Relaxed structures: Si/Si0.8125Ge0.1875 on Si0.5Ge0.5(001)

Each layer is strained to the substrate's lattice, and an alloy is one quasirandom cell.

A superlattice of the two layers (Ge9Si87), relaxed in r2SCAN:
96
Lattice="7.8362 0 0 0 7.8362 0 0 0 32.2818" pbc="T T T"
Si 0.011 3.921 0.679
Si 3.907 3.921 0.672
Si 0 7.833 0.679
Si 3.918 7.832 0.672
Si 5.876 0 2.011
Si 1.96 3.923 2.022
Si 5.876 3.917 2.002
Si 1.96 7.831 2.013
Si 1.96 1.957 3.347
Si 5.876 1.96 3.345
Si 5.876 5.875 3.344
Si 1.96 5.879 3.356
Si -0.001 1.959 4.682
Si 3.919 1.959 4.684
Si 3.92 5.877 4.686
Si 7.834 5.877 4.685
Si 3.919 0 6.021
Si 7.835 0 6.02
Si -0.001 3.917 6.02
Si 3.919 3.917 6.021
Si 1.959 0 7.357
Si 5.877 0 7.358
Si 1.959 3.918 7.357
Si 5.877 3.918 7.358
Si 1.959 1.959 8.694
Si 5.877 1.959 8.694
Si 1.959 5.877 8.694
Si 5.877 5.877 8.694
Si 0 1.959 10.031
Si 3.918 1.959 10.03
Si 0 5.877 10.031
Si 3.918 5.877 10.031
Si 0.001 0.001 11.368
Si 3.917 0.001 11.368
Si 3.92 3.918 11.368
Si 7.834 3.918 11.368
Si 1.959 0.002 12.708
Si 5.877 0.001 12.702
Si 1.959 3.916 12.699
Si 5.877 3.918 12.711
Si 1.96 1.965 14.045
Si 5.876 1.954 14.045
Si 1.96 5.872 14.034
Si 5.876 5.883 14.044
Si 0 1.96 15.382
Si 3.918 1.96 15.383
Si 0.006 5.878 15.375
Si 3.912 5.878 15.375
Si 3.937 3.923 16.711
Si 7.817 3.923 16.713
Si 0.029 7.833 16.713
Si 3.889 7.833 16.711
Si 1.961 -0.001 18.085
Ge 1.961 3.918 18.085
Si 5.875 3.942 18.059
Ge 5.875 7.812 18.059
Si 1.96 5.9 19.45
Si 5.876 5.853 19.44
Si 1.96 1.935 19.452
Ge 5.876 1.985 19.451
Si 0.025 1.958 20.804
Si 3.893 1.958 20.814
Si 3.923 5.877 20.785
Si 7.832 5.877 20.775
Si 0.004 3.925 22.122
Si 3.915 3.925 22.138
Si 3.923 7.828 22.138
Si 7.832 7.828 22.122
Si 5.886 -0.001 23.473
Si 1.951 3.947 23.457
Si 5.886 3.918 23.473
Si 1.951 7.807 23.457
Ge 1.933 1.963 24.811
Si 5.903 1.955 24.812
Si 1.933 5.874 24.81
Si 5.902 5.881 24.81
Ge 3.946 1.959 26.203
Si 7.811 1.959 26.199
Si 0.002 5.878 26.171
Ge 3.914 5.878 26.173
Si 7.811 3.926 27.521
Si 0.022 7.829 27.522
Si 3.942 3.927 27.565
Si 3.894 7.828 27.565
Ge 1.95 3.918 28.906
Si 5.885 3.949 28.894
Si 1.95 7.835 28.906
Ge 5.885 7.804 28.894
Si 1.953 1.935 30.273
Ge 5.883 1.985 30.275
Si 1.953 5.9 30.272
Si 5.883 5.853 30.283
Si 0.025 1.958 31.636
Si 3.892 1.958 31.625
Si 0.003 5.876 31.617
Si 3.915 5.876 31.606
